Crystal record: SrInAlS4 (P4/nbm)

SrInAlS4 was built from SrGaAlS4 (P4/nbm; itself a constructed crystal) by replacing Ga by In.

Our DFT code relaxed the cell in HSE06, with our DFT code's soft PAW datasets, plane waves to 420 eV, Gaussian smearing of 0.02 eV. That geometry also served for G0W0@r2SCAN (VASP). A copy was also relaxed with r2SCAN (our DFT code) and the machine-learned potential PET-OMat-S.

Computing times, on virtual CPUs of a shared AMD EPYC server
Method | k-points | One run
HSE06 (our DFT code) | 4×4×5 | 62 s on 4 CPUs
r2SCAN (our DFT code) | 4×4×5 | 53 s on 1 CPU
r2SCAN+D3(BJ)-ATM (our DFT code) | 4×4×5 | 35 s on 1 CPU
SCAN0 (VASP) | 2×2×3 | not given
G0W0@r2SCAN (VASP) | 2×2×2 | not given
evGW@r2SCAN (VASP) | 2×2×2 | not given
G0W0+BSE (VASP) | 3×3×4 | not given
PET-OMat-S | n/a | under 1 s on 1 CPU
One run is the wall time to compute the 14-atom cell from scratch, at fixed geometry with those k-points, plus any analysis of its bands, orbitals and charges, which differs between methods. The time of a method with +BSE in its name includes its semilocal bands and screening, but not the run whose gap it borrows.

The G0W0@r2SCAN gap is rough, as its basis and k-mesh aren't fully converged. The formation energy's elemental references include the S8 molecule.

Tetragonal, P4/nbm (No. 125, origin choice 1), with a = 7.529 Å, c = 6.320 Å
Al 2c (0, 1/2, 0)
S 8m (0.166, 0.334, 0.225)
In 2d (0, 1/2, 1/2)
Sr 2a (0, 0, 0)

Sr has 8 S at 3.15 Å; Al has 4 S at 2.27 Å; In has 4 S at 2.48 Å.

Band gap (eV): HSE06 gives 3.27, G0W0@r2SCAN gives 3.89, r2SCAN gives 2.67
Formation energy (eV/atom): HSE06 gives −1.417, r2SCAN gives −1.510, PET-OMat-S gives −1.269
Volume per atom (Å³): HSE06 gives 25.59, r2SCAN gives 25.57, PET-OMat-S gives 26.14
Bulk modulus (GPa): PET-OMat-S gives 32
Harmonic-mean electron mass (m_e): HSE06 gives 0.341, r2SCAN gives 0.350
Harmonic-mean hole mass (m_e): HSE06 gives 1.04, r2SCAN gives 1.07
Shear modulus (GPa): PET-OMat-S gives 17

In HSE06 the gap is indirect. evGW@r2SCAN tends to overestimate gaps. The self-consistent evGW@r2SCAN in the program VASP gives a band gap of 4.27 eV. Excitons were added by the Bethe-Salpeter equation (G0W0+BSE, in VASP), on r2SCAN bands moved rigidly to the gap of G0W0@r2SCAN. The equation's k-mesh and limited bands can put its refractive index 5% off, or 10% near the absorption edge. Too narrow a borrowed gap puts the excitons too low by as much, and an index too high. In G0W0+BSE, the mean refractive index at 589 nm is 2.30.

At 0 K, PBEsol in our DFT code finds no imaginary vibration at the zone centre.